Relaxed structures from a DFT study of these cases:
- interstitial B in CuAl2 (I4/mcm)
- B on Cu's site in CuAl2 (I4/mcm)
- off-center B on Al's site in CuAl2 (I4/mcm)

They can include metastable forms and reference structures, such as a clean host or a free molecule. Learned potentials proposed many of the starting structures, and made any amorphous part.

A periodic cell (Al128BCu64), relaxed in r2SCAN:
193
Lattice="-12.0028 0 -9.6007 0 12.0028 -9.6007 12.0028 0 -9.6007" pbc="T T T"
Cu 0.007 12 -27.621
Al -2.083 11.088 -26.372
Cu -0.003 11.948 -25.229
Al 2.031 11.033 -24.038
Al -3.967 11.057 -23.97
Al 0.97 8.019 -23.934
Al -0.983 9.972 -23.934
Cu 2.997 9.001 -22.812
Cu -0.001 11.999 -22.812
Cu 5.994 11.996 -22.807
Cu -0.003 5.98 -22.739
Cu -3.022 8.999 -22.739
Al 0.96 3.943 -21.572
Al 2.054 6.95 -21.574
Al -0.954 8.048 -21.555
Al -5.059 9.962 -21.572
Al 0.964 9.966 -21.609
Al 3.959 11.041 -21.608
Al -2.052 11.056 -21.574
Al -2.052 5.022 -21.548
Al -3.98 6.95 -21.548
Cu 0.004 5.996 -20.364
Cu -3.006 9.006 -20.364
Cu 3.006 9.008 -20.408
Cu 6.003 11.997 -20.405
Al 0.969 2.049 -19.206
Al -0.952 3.944 -19.181
Al -3.963 5.039 -19.189
Al 2.058 5.046 -19.187
Al -2.05 6.952 -19.176
Al 3.972 6.963 -19.202
Al 7.035 8.04 -19.177
Al -5.058 8.05 -19.181
Al 0.964 8.053 -19.197
Al 5.083 9.935 -19.21
Al -6.953 9.972 -19.206
Al -0.949 9.966 -19.197
Al 8.068 11.025 -19.205
Al -9.932 11.073 -19.207
Al -3.956 11.06 -19.187
Al 2.055 11.057 -19.212
Cu -3.002 2.997 -17.996
Cu 3.011 3.003 -18.002
Cu -6.005 6 -17.996
Cu 0.006 6.002 -17.992
Cu 6.016 6.012 -18.001
Cu -9.005 9.009 -18.02
Cu -3 9.008 -17.992
Cu 3.021 9.006 -18.014
Cu 9.179 8.978 -17.972
Cu 6.018 11.989 -18.006
Al -11.168 9.837 -16.891
Al -3.974 0.975 -16.795
Al 2.042 0.952 -16.812
Al -0.957 2.027 -16.805
Al 5.049 2.049 -16.799
Al 0.956 3.942 -16.807
Al -5.05 3.952 -16.795
Al -8.027 5.028 -16.795
Al -2.045 5.041 -16.801
Al 3.966 5.041 -16.806
Al -9.917 6.919 -16.771
Al -3.961 6.957 -16.801
Al 2.059 6.956 -16.809
Al 8.046 6.964 -16.76
Al -6.975 8.045 -16.805
Al -0.95 8.052 -16.798
Al 5.071 8.06 -16.807
Al -5.06 9.958 -16.807
Al 0.965 9.967 -16.821
Al 7.001 9.96 -16.811
Al -8.05 11.044 -16.812
Al -2.046 11.061 -16.809
Al 3.965 11.051 -16.821
Al 10.945 7.945 -16.236
Cu -2.998 3.004 -15.598
Cu 3 2.992 -15.606
Cu -5.998 6.004 -15.598
Cu 0.006 5.993 -15.619
Cu 5.994 6.001 -15.599
Cu -9.056 8.999 -15.628
Cu -3.009 9.008 -15.619
Cu 3.003 9.007 -15.622
Cu 5.998 12.001 -15.602
Cu 8.927 9.017 -15.525
Al 3.947 0.947 -14.402
Al -2.037 0.956 -14.408
Al -5.045 2.046 -14.401
Al 0.954 2.02 -14.418
Al 6.949 2.04 -14.402
Al -0.948 3.942 -14.412
Al 5.04 3.948 -14.402
Al -6.956 3.957 -14.401
Al -9.948 5.035 -14.369
Al -3.958 5.044 -14.401
Al 2.048 5.034 -14.42
Al 7.98 4.98 -14.393
Al -8.046 6.965 -14.408
Al -2.05 6.953 -14.426
Al 3.959 6.961 -14.419
Al 0.958 8.041 -14.423
Al 6.927 8.037 -14.357
Al -5.06 8.054 -14.412
Al -6.982 9.957 -14.418
Al -0.961 9.96 -14.423
Al 5.04 9.964 -14.411
Al -3.968 11.05 -14.42
Al 2.054 11.056 -14.427
Al 9.833 6.832 -14.17
Cu -6.001 0.001 -13.201
Cu -9.001 3.001 -13.201
Cu -2.999 3 -13.201
Cu 2.994 2.994 -13.207
Cu 8.989 2.983 -13.19
Cu -6.003 6.003 -13.201
Cu -0.001 5.986 -13.238
Cu 5.984 5.988 -13.19
Cu -3.016 9.001 -13.238
Cu 3.003 9.006 -13.228
Al 2.067 6.932 -12.078
Al -0.965 8.037 -12.082
Al 0.96 9.962 -12.056
Al -2.07 11.069 -12.078
Al -3.955 0.964 -11.998
Al 2.039 0.959 -12.007
Al 8.032 0.956 -11.996
Al -0.953 2.042 -12.013
Al 5.035 2.035 -12.009
Al -6.951 2.052 -12.006
Al 0.954 3.95 -12.017
Al 6.942 3.941 -11.985
Al -5.04 3.962 -11.996
Al -8.038 5.048 -11.998
Al -2.039 5.049 -12.018
Al 3.956 5.031 -11.996
Al -3.953 6.963 -12.018
Al -6.96 8.049 -12.013
Al 5.043 8.039 -12.012
Al -5.052 9.956 -12.017
Al 3.964 11.055 -12.013
Cu -5.994 0.013 -10.801
Cu 0.005 0.006 -10.807
Cu -8.989 3.008 -10.801
Cu -2.984 3.014 -10.801
Cu 2.995 3.002 -10.804
Cu 8.997 2.991 -10.79
Cu -5.988 6.018 -10.801
Cu 0.014 5.99 -10.84
Cu 5.992 5.996 -10.79
Cu -3.012 9.016 -10.84
Cu 3.025 9.024 -10.832
Al 1.075 8.018 -9.782
Al -0.984 10.077 -9.782
Al -2.031 6.971 -9.658
Al -8.031 0.971 -9.604
Al -2.039 0.972 -9.601
Al 3.964 0.963 -9.601
Al 9.961 0.956 -9.606
Al 6.952 2.04 -9.596
Al -5.036 2.056 -9.603
Al 0.933 2.082 -9.61
Al -6.946 3.966 -9.603
Al -0.962 4.034 -9.576
Al 5.041 3.952 -9.596
Al -3.94 5.062 -9.6
Al 2.023 5.067 -9.604
Al 3.957 6.96 -9.606
B -0.555 8.447 -8.515
Cu -5.999 0.011 -8.402
Cu 0.004 0.02 -8.413
Cu -2.99 3.015 -8.401
Cu 2.987 3.018 -8.406
Cu -0.024 6.178 -8.371
Al -3.961 0.965 -7.205
Al 2.049 0.965 -7.22
Al 5.042 2.041 -7.206
Al -0.942 2.071 -7.207
Al -5.04 3.962 -7.218
Al 0.958 4.001 -7.21
Al -2.038 5.045 -7.16
Cu -6.01 0 -6.005
Cu 0.004 0.002 -6.021
Cu -3.001 2.994 -5.998
Cu 2.999 2.997 -6.001
Cu 0.015 5.926 -5.924
Al -2.041 0.959 -4.819
Al 3.963 0.962 -4.8
Al 0.962 2.039 -4.81
Al -0.965 3.926 -4.756
Cu 0.004 0.002 -3.627
Al 2.053 0.963 -2.412
Al -0.963 2.042 -2.411
Cu 0.022 0.024 -1.231

A periodic cell (Al128BCu63), relaxed in r2SCAN:
192
Lattice="-12.0028 0 -9.6007 0 12.0028 -9.6007 12.0028 0 -9.6007" pbc="T T T"
Al 0.952 8.047 -24.001
Al -0.952 9.967 -24.026
Al -3.956 11.05 -24.001
Al 2.036 11.051 -24.026
Cu 0.002 5.994 -22.801
Cu -2.996 9.003 -22.805
Cu 2.999 9.007 -22.805
Cu -6.008 12.001 -22.801
Al 2.042 6.96 -21.602
Al -0.954 8.039 -21.599
Al -5.042 9.961 -21.602
Al 0.954 9.959 -21.608
Al -2.043 11.049 -21.608
Al 3.964 11.048 -21.599
Cu 0 5.982 -20.402
Cu -2.998 9.005 -20.402
Cu 2.998 9.005 -20.402
Al 0.943 2.021 -19.24
Al -0.953 3.94 -19.199
Al -3.953 5.043 -19.201
Al 2.049 5.046 -19.205
Al -2.042 6.96 -19.201
Al 3.957 6.959 -19.202
Al -5.043 8.046 -19.202
Al 0.954 8.039 -19.204
Al 6.96 8.05 -19.201
Al -6.956 9.954 -19.205
Al -0.954 9.959 -19.195
Al 5.042 9.961 -19.201
Al -3.964 11.048 -19.204
Al 2.043 11.049 -19.195
Al 8.063 11.049 -19.199
Al -9.982 11.06 -19.24
Cu 0 0 -18.13
Cu -3.006 2.994 -18.003
Cu 2.994 3.006 -18.003
Cu -6.001 6.001 -18.001
Cu -0.002 5.994 -18.003
Cu 6.001 6.001 -18.001
Cu -8.996 9.009 -18.003
Cu -2.999 9.007 -17.998
Cu 2.996 9.003 -17.998
Cu 9.009 8.996 -18.003
Cu 6.008 12.001 -18.003
Al -3.952 0.948 -16.796
Al 2.031 0.952 -16.84
Al -0.952 2.031 -16.84
Al 5.04 2.045 -16.801
Al -5.048 3.954 -16.801
Al 0.948 3.952 -16.796
Al -2.045 5.04 -16.801
Al 3.954 5.048 -16.801
Al -9.958 6.962 -16.801
Al -3.957 6.96 -16.8
Al 2.039 6.962 -16.8
Al 8.049 6.955 -16.801
Al -6.955 8.049 -16.801
Al -0.952 8.047 -16.802
Al 5.043 8.046 -16.8
Al 11.055 8.051 -16.796
Al -11.05 9.972 -16.84
Al -5.041 9.964 -16.8
Al 0.952 9.967 -16.777
Al 6.962 9.958 -16.801
Al -8.051 11.055 -16.796
Al -2.036 11.051 -16.777
Al 3.956 11.05 -16.802
Al 9.972 11.05 -16.84
Cu 0 0 -15.65
Cu -2.996 2.998 -15.607
Cu 2.998 2.996 -15.607
Cu -6.001 6.001 -15.601
Cu -0.002 6.001 -15.601
Cu 6.001 6.001 -15.601
Cu -9.007 9.005 -15.607
Cu -2.996 9.005 -15.596
Cu 2.998 9.007 -15.596
Cu 9.005 9.007 -15.607
Cu 6.001 12 -15.601
Al -2.036 0.952 -14.425
Al 3.956 0.952 -14.401
Al -5.041 2.039 -14.402
Al 0.952 2.036 -14.425
Al 6.962 2.045 -14.401
Al -6.955 3.954 -14.401
Al -0.952 3.956 -14.401
Al 5.043 3.957 -14.403
Al -9.958 5.04 -14.401
Al -3.957 5.043 -14.403
Al 2.039 5.041 -14.402
Al 8.049 5.048 -14.401
Al -8.046 6.96 -14.403
Al -2.045 6.962 -14.401
Al 3.954 6.955 -14.401
Al 9.964 6.962 -14.402
Al -5.048 8.049 -14.401
Al 6.96 8.046 -14.403
Al 0.948 8.051 -14.406
Al -6.962 9.964 -14.402
Al -0.952 9.972 -14.362
Al 5.04 9.958 -14.401
Al -3.952 11.055 -14.406
Al 2.031 11.05 -14.362
Cu 0 0 -13.218
Cu 6.008 0.002 -13.2
Cu -8.996 2.994 -13.199
Cu -2.999 2.996 -13.205
Cu 2.996 2.999 -13.205
Cu 9.009 3.006 -13.199
Cu -6.001 6.001 -13.201
Cu -0.002 6.008 -13.2
Cu 6.001 6.001 -13.201
Cu -3.006 9.009 -13.199
Cu 2.994 8.996 -13.199
Al -9.982 0.943 -11.962
Al -3.964 0.954 -11.998
Al 2.043 0.954 -12.007
Al 8.063 0.953 -12.004
Al -6.956 2.049 -11.997
Al -0.954 2.043 -12.007
Al 5.042 2.042 -12.002
Al 11.06 2.021 -11.962
Al -11.049 3.94 -12.004
Al -5.043 3.957 -12
Al 0.954 3.964 -11.998
Al 6.96 3.953 -12.001
Al -8.05 5.043 -12.001
Al -2.042 5.042 -12.002
Al 3.957 5.043 -12
Al 9.954 5.046 -11.997
Al -3.953 6.96 -12.001
Al 2.049 6.956 -11.997
Al 8.046 6.959 -12
Al -6.959 8.046 -12
Al 5.043 8.05 -12.001
Al -0.953 8.063 -12.004
Al -5.046 9.954 -11.997
Al 0.943 9.982 -11.962
Al 3.94 11.049 -12.004
Al -2.021 11.06 -11.962
Cu -6.021 0 -10.801
Cu 0 0 -10.801
Cu 6.021 0 -10.801
Cu -9.015 2.988 -10.801
Cu -2.998 2.998 -10.801
Cu 2.998 2.998 -10.801
Cu 9.015 2.988 -10.801
Cu -6.001 6.001 -10.801
Cu 0 6.021 -10.801
Cu 6.001 6.001 -10.801
Cu -2.988 9.015 -10.801
Cu 2.988 9.015 -10.801
Al 9.982 0.943 -9.64
Al -8.063 0.953 -9.598
Al -2.043 0.954 -9.594
Al 3.964 0.954 -9.604
Al -5.042 2.042 -9.6
Al 0.954 2.043 -9.594
Al 6.956 2.049 -9.604
Al -6.96 3.953 -9.601
Al -0.954 3.964 -9.604
Al 5.043 3.957 -9.601
Al -3.957 5.043 -9.601
Al 2.042 5.042 -9.6
Al -2.049 6.956 -9.604
Al 3.953 6.96 -9.601
Al 0.953 8.063 -9.598
Al -0.943 9.982 -9.64
Cu -6.008 0.002 -8.402
Cu 0 0 -8.384
Cu -2.996 2.999 -8.397
Cu 2.999 2.996 -8.397
Cu 0.002 6.008 -8.402
Al -3.956 0.952 -7.201
Al 2.036 0.952 -7.177
Al -0.952 2.036 -7.177
Al 5.041 2.039 -7.2
Al -5.043 3.957 -7.199
Al 0.952 3.956 -7.201
Al -2.039 5.041 -7.2
Al 3.957 5.043 -7.199
Cu -6.001 0.002 -6
Cu 0 0 -5.951
Cu -2.998 2.996 -5.995
Cu 2.996 2.998 -5.995
Cu 0.002 6.001 -6
Al 3.952 0.948 -4.805
Al -2.031 0.952 -4.762
Al 0.952 2.031 -4.762
Al -0.948 3.952 -4.805
Cu 0 0 -3.472
B 0 0 -1.2

A periodic cell (Al127BCu64), relaxed in r2SCAN:
192
Lattice="-12.0028 0 -9.6007 0 12.0028 -9.6007 12.0028 0 -9.6007" pbc="T T T"
Cu 0.012 11.989 -27.617
Cu 0.006 12 -25.207
Al 0.955 8.044 -24.002
Al -0.958 9.957 -24.002
Al -3.96 11.045 -24.005
Al 2.048 11.05 -24
Cu 0 5.996 -22.8
Cu -3.006 9.002 -22.8
Cu 3 9.002 -22.802
Cu 6.013 12.002 -22.798
Al 2.047 6.953 -21.602
Al -0.957 8.045 -21.602
Al -5.051 9.962 -21.602
Al 0.954 9.956 -21.602
Al -2.049 11.049 -21.602
Al 3.963 11.047 -21.602
Al -7.98 11.072 -21.602
Cu 0 5.996 -20.403
Cu -3.006 9.002 -20.403
Cu 3 9.002 -20.401
Cu 6.013 12.002 -20.406
Al 0.971 2.016 -19.202
Al -0.938 3.938 -19.204
Al -3.959 5.043 -19.209
Al 2.043 5.042 -19.198
Al -2.046 6.956 -19.204
Al 3.954 6.962 -19.197
Al 0.955 8.044 -19.202
Al 6.954 8.042 -19.2
Al -5.064 8.064 -19.204
Al -6.986 9.973 -19.202
Al -0.958 9.957 -19.202
Al 5.047 9.957 -19.201
Al -3.96 11.045 -19.198
Al 8.064 11.044 -19.207
Al -9.941 11.064 -19.225
Al 2.048 11.05 -19.203
Cu -2.997 2.995 -18.008
Cu 3 3.018 -17.983
Cu -6.008 6.005 -18.008
Cu -0.004 5.997 -18.005
Cu 5.993 6.005 -17.993
Cu -9.016 9.014 -18.016
Cu -3.005 8.998 -18.005
Cu 2.998 9.008 -17.996
Cu 8.996 8.994 -17.999
Cu 0.006 12 -17.996
Al 2.049 0.962 -16.797
Al -0.95 2.031 -16.812
Al 5.049 2.049 -16.785
Al -5.041 3.961 -16.806
Al 0.952 3.955 -16.795
Al 6.962 3.961 -16.797
Al -2.046 5.038 -16.808
Al 3.953 5.054 -16.791
Al -3.964 6.956 -16.808
Al 2.04 6.962 -16.8
Al 8.038 6.956 -16.795
Al -0.956 8.047 -16.799
Al -6.971 8.052 -16.812
Al 5.032 8.052 -16.79
Al -11.042 9.962 -16.806
Al -5.047 9.954 -16.795
Al 0.96 9.962 -16.796
Al 6.956 9.954 -16.808
Al -2.04 11.042 -16.8
Al 9.963 11.042 -16.803
Al -8.04 11.051 -16.797
Al 3.962 11.051 -16.806
Cu -2.997 2.992 -15.609
Cu 3.003 3.01 -15.588
Cu -6.01 6.005 -15.609
Cu -0.008 5.996 -15.603
Cu 5.995 6.005 -15.595
Cu -9.005 9.008 -15.606
Cu -3.006 8.994 -15.603
Cu 2.986 9.014 -15.586
Cu 8.998 8.998 -15.597
Cu 0.012 11.989 -15.586
Al -2.041 0.953 -14.406
Al 3.964 0.963 -14.392
Al -5.043 2.044 -14.412
Al 0.954 2.046 -14.401
Al 6.965 2.05 -14.387
Al -6.958 3.959 -14.412
Al -0.96 3.953 -14.403
Al 5.05 3.965 -14.387
Al -9.96 5.042 -14.404
Al -3.972 5.03 -14.408
Al 8.043 5.043 -14.394
Al 2.042 5.063 -14.395
Al -2.068 6.934 -14.417
Al -8.049 6.962 -14.406
Al 3.939 7 -14.384
Al 9.956 6.956 -14.398
Al -5.049 8.042 -14.403
Al 0.933 8.035 -14.426
Al 6.939 8.064 -14.399
Al -0.967 9.935 -14.426
Al -6.956 9.957 -14.401
Al 5.017 9.973 -14.401
Al -3.939 11.044 -14.395
Al 2.062 11.064 -14.377
Cu -6.006 0.011 -13.21
Cu 0 -0.001 -13.202
Cu -8.991 2.996 -13.21
Cu -3.001 2.995 -13.204
Cu 2.999 3.012 -13.197
Cu 9.026 2.987 -13.198
Cu -6.007 6.001 -13.204
Cu -0.014 6.007 -13.2
Cu 5.988 6.025 -13.198
Cu -2.996 8.988 -13.2
Cu 2.89 9.075 -13.17
Cu 0.073 11.892 -13.17
Al 8.067 0.944 -12.001
Al -9.933 1.022 -12.001
Al -3.963 0.958 -12.001
Al 2.045 0.962 -12.001
Al -0.955 2.046 -12.001
Al -6.942 2.06 -12.001
Al 5.053 2.052 -12.001
Al -11.043 3.951 -12.001
Al -5.04 3.962 -12.001
Al 0.954 3.967 -12.001
Al 6.964 3.963 -12.001
Al -8.044 5.039 -12.001
Al -2.054 5.042 -12.001
Al 9.959 5.041 -12.001
Al 3.945 5.066 -12.001
Al -3.96 6.948 -12.001
Al 2.034 6.974 -12.001
Al 8.041 6.958 -12.001
Al -6.957 8.047 -12.001
Al -0.967 8.035 -12.001
Al 4.997 8.084 -12.001
Al -5.035 9.956 -12.001
B 1.838 10.84 -12.001
Al -2.028 11.036 -12.001
Cu -6.006 0.011 -10.791
Cu 0 -0.001 -10.8
Cu -8.991 2.996 -10.791
Cu -3.001 2.995 -10.798
Cu 2.999 3.012 -10.805
Cu 9.026 2.987 -10.804
Cu -6.007 6.001 -10.798
Cu -0.014 6.007 -10.801
Cu 5.988 6.025 -10.804
Cu -2.996 8.988 -10.801
Cu 2.89 9.075 -10.832
Cu 0.073 11.892 -10.832
Al 10.001 0.938 -9.618
Al -2.041 0.953 -9.596
Al 3.964 0.963 -9.61
Al -5.043 2.044 -9.59
Al 0.954 2.046 -9.601
Al 6.965 2.05 -9.615
Al -6.958 3.959 -9.59
Al -0.96 3.953 -9.599
Al 5.05 3.965 -9.615
Al -3.972 5.03 -9.594
Al 2.042 5.063 -9.606
Al -2.068 6.934 -9.585
Al 3.939 7 -9.618
Al 0.933 8.035 -9.576
Al -0.967 9.935 -9.576
Al -8.031 0.971 -9.54
Cu -5.984 0 -8.383
Cu 6.011 0.002 -8.414
Cu -2.997 2.992 -8.392
Cu 3.003 3.01 -8.414
Cu -0.008 5.996 -8.398
Al -3.948 0.952 -7.19
Al 2.049 0.962 -7.205
Al 8.055 0.952 -7.211
Al -0.95 2.031 -7.189
Al 5.049 2.049 -7.217
Al 0.952 3.955 -7.207
Al -2.046 5.038 -7.194
Al 3.953 5.054 -7.211
Al 2.04 6.962 -7.202
Al -0.956 8.047 -7.203
Cu -5.992 0.002 -5.987
Cu 6.018 0 -6.019
Cu -2.997 2.995 -5.994
Cu 3 3.018 -6.019
Cu -0.004 5.997 -5.997
Al 3.971 0.971 -4.861
Al -2.002 0.938 -4.783
Al 0.971 2.016 -4.8
Al -0.938 3.938 -4.798
Al -0.918 1.996 -2.4

A periodic cell (Al127BCu64), relaxed in r2SCAN:
192
Lattice="-12.0028 0 -9.6007 0 12.0028 -9.6007 12.0028 0 -9.6007" pbc="T T T"
Al 0.965 9.967 -26.382
Al -2.05 11.049 -26.393
Al 0.956 8.039 -24.001
Al -0.963 9.958 -24.001
Al -3.966 11.047 -23.997
Al 2.05 11.052 -23.993
Cu -0.002 5.987 -22.805
Cu -3.015 9.001 -22.805
Cu 3.003 9 -22.804
Cu -6.014 11.997 -22.794
Cu 6.005 12 -22.8
Al 2.049 6.949 -21.607
Al -0.964 8.038 -21.61
Al -5.069 9.947 -21.603
Al 0.956 9.958 -21.607
Al -8.056 11.029 -21.568
Al 3.96 11.048 -21.606
Al -2.053 11.051 -21.607
Cu -0.002 5.997 -20.41
Cu -3.005 9 -20.41
Cu 3.008 9 -20.415
Cu -6.008 12 -20.394
Cu 6 12.001 -20.399
Al 0.949 2.055 -19.184
Al -0.962 3.965 -19.197
Al -3.961 5.041 -19.195
Al 2.042 5.042 -19.208
Al -2.05 6.953 -19.21
Al 3.962 6.955 -19.213
Al -5.038 8.04 -19.197
Al 0.963 8.045 -19.213
Al 6.978 8.05 -19.209
Al -6.947 9.951 -19.184
Al -0.957 9.965 -19.213
Al 5.056 9.955 -19.208
Al -9.974 11.031 -19.24
Al -3.961 11.044 -19.208
Al 8.048 11.039 -19.201
Al 2.048 11.051 -19.217
Cu 0.007 0.004 -17.992
Cu -3 3.004 -17.996
Cu 3.002 3.008 -17.994
Cu -5.998 6.002 -17.996
Cu 0.001 6.006 -18.008
Cu 6.003 6.004 -18.002
Cu -8.998 9.009 -17.992
Cu -2.996 9.003 -18.008
Cu 3.012 9.004 -18.025
Cu 9.004 9.003 -18.002
Al -3.961 0.957 -16.792
Al 2.047 0.955 -16.8
Al -0.957 2.048 -16.794
Al 5.051 2.05 -16.796
Al -5.046 3.956 -16.8
Al 0.955 3.962 -16.802
Al -8.045 5.041 -16.792
Al -2.043 5.049 -16.794
Al 3.958 5.048 -16.792
Al -9.955 6.952 -16.792
Al -3.953 6.959 -16.794
Al 2.053 6.958 -16.829
Al 8.044 6.961 -16.801
Al -6.954 8.045 -16.794
Al -0.952 8.05 -16.834
Al 5.049 8.048 -16.811
Al -5.041 9.958 -16.802
Al 0.969 9.971 -16.846
Al 6.958 9.957 -16.802
Al -8.047 11.049 -16.8
Al 3.953 11.044 -16.807
Al -2.044 11.055 -16.829
Cu -0.001 0.003 -15.595
Cu -3.003 3.003 -15.595
Cu 3 3.002 -15.597
Cu -5.999 5.999 -15.595
Cu -0.006 6.004 -15.605
Cu 5.998 6.005 -15.601
Cu -8.999 9.001 -15.595
Cu -2.998 8.996 -15.605
Cu 3.011 8.997 -15.623
Cu 8.998 8.999 -15.6
Cu 5.987 11.994 -15.592
Al 0.956 8.02 -14.485
Al -0.982 9.958 -14.485
Al -2.05 0.958 -14.397
Al 3.962 0.961 -14.397
Al -5.05 2.04 -14.396
Al 6.958 2.047 -14.398
Al 0.953 2.052 -14.401
Al -6.962 3.952 -14.396
Al -0.956 3.968 -14.392
Al 5.047 3.958 -14.398
Al -9.958 5.036 -14.396
Al -3.957 5.045 -14.396
Al 2.041 5.05 -14.399
Al 8.039 5.039 -14.398
Al -8.044 6.952 -14.397
Al -2.037 6.965 -14.361
Al 3.936 6.984 -14.402
Al 9.952 6.952 -14.406
Al -5.034 8.046 -14.392
Al 6.928 8.065 -14.403
Al -6.95 9.955 -14.401
Al 4.981 9.961 -14.375
Al -3.952 11.043 -14.399
Al 2.007 11.009 -14.39
Cu -0.002 0.003 -13.203
Cu -9.008 2.988 -13.193
Cu -3.005 3.002 -13.197
Cu 2.998 3.004 -13.199
Cu 9.014 2.985 -13.202
Cu -6 5.997 -13.197
Cu -0.002 6.032 -13.196
Cu 5.986 6.014 -13.202
Cu -2.97 9 -13.196
Cu 2.842 9.036 -13.163
Cu 0.034 11.844 -13.163
B 0.691 9.693 -13.044
Al -9.975 0.946 -11.967
Al -3.965 0.959 -11.997
Al 2.046 0.96 -12.005
Al 8.034 0.964 -11.995
Al -6.967 2.035 -11.997
Al 5.047 2.047 -11.999
Al -0.952 2.059 -12.005
Al -11.057 3.933 -12.002
Al -5.049 3.953 -11.996
Al 0.956 3.982 -12.001
Al 6.959 3.958 -12.002
Al -8.043 5.037 -11.997
Al 3.965 5.034 -11.995
Al 9.955 5.038 -12.01
Al -2.036 5.053 -12
Al 2.063 6.947 -11.978
Al -3.949 6.966 -12
Al 8.039 6.954 -12.01
Al -6.943 8.05 -12.005
Al 4.994 8.05 -12.014
Al -0.678 8.324 -11.982
Al -5.02 9.958 -12.001
Al -2.055 11.066 -11.978
Cu -0.002 0.007 -10.815
Cu -9.005 2.994 -10.793
Cu -2.999 3.009 -10.8
Cu 2.999 3 -10.798
Cu 9.007 3.002 -10.799
Cu -5.993 6.003 -10.8
Cu 6.002 6.006 -10.799
Cu 0.001 6.06 -10.813
Cu -2.942 9.003 -10.813
Cu 3.019 8.984 -10.777
Al -8.043 0.959 -9.576
Al -2.047 0.962 -9.612
Al 3.959 0.958 -9.597
Al 9.953 0.961 -9.586
Al -5.045 2.046 -9.597
Al 6.957 2.046 -9.596
Al 0.953 2.055 -9.607
Al -6.956 3.957 -9.597
Al -0.952 3.977 -9.608
Al 5.047 3.957 -9.596
Al 2.037 5.047 -9.6
Al -3.95 5.052 -9.596
Al -2.025 6.977 -9.624
Al 3.962 6.952 -9.586
Al 0.97 8.056 -9.555
Al -0.946 9.972 -9.555
Cu -5.994 0.001 -8.393
Cu 0.002 0.011 -8.424
Cu 6.003 -0.001 -8.395
Cu -2.998 3.002 -8.401
Cu 3 3.002 -8.395
Cu 0.001 6.004 -8.401
Al -3.954 0.957 -7.191
Al 2.042 0.952 -7.206
Al -0.954 2.049 -7.21
Al 5.043 2.043 -7.192
Al -5.044 3.958 -7.203
Al 0.955 3.958 -7.201
Al -2.041 5.043 -7.2
Al -0.952 8.05 -7.207
Cu -6 0 -5.997
Cu -0.005 0.01 -6.022
Cu -2.997 2.997 -6
Cu 2.992 2.987 -5.991
Cu -0.003 5.997 -5.999
Al -2.018 0.936 -4.801
Al 3.927 0.927 -4.783
Al 0.959 1.98 -4.774
Al -0.937 3.928 -4.802
Al -0.952 1.994 -2.414
Cu -0.018 0.019 -1.176
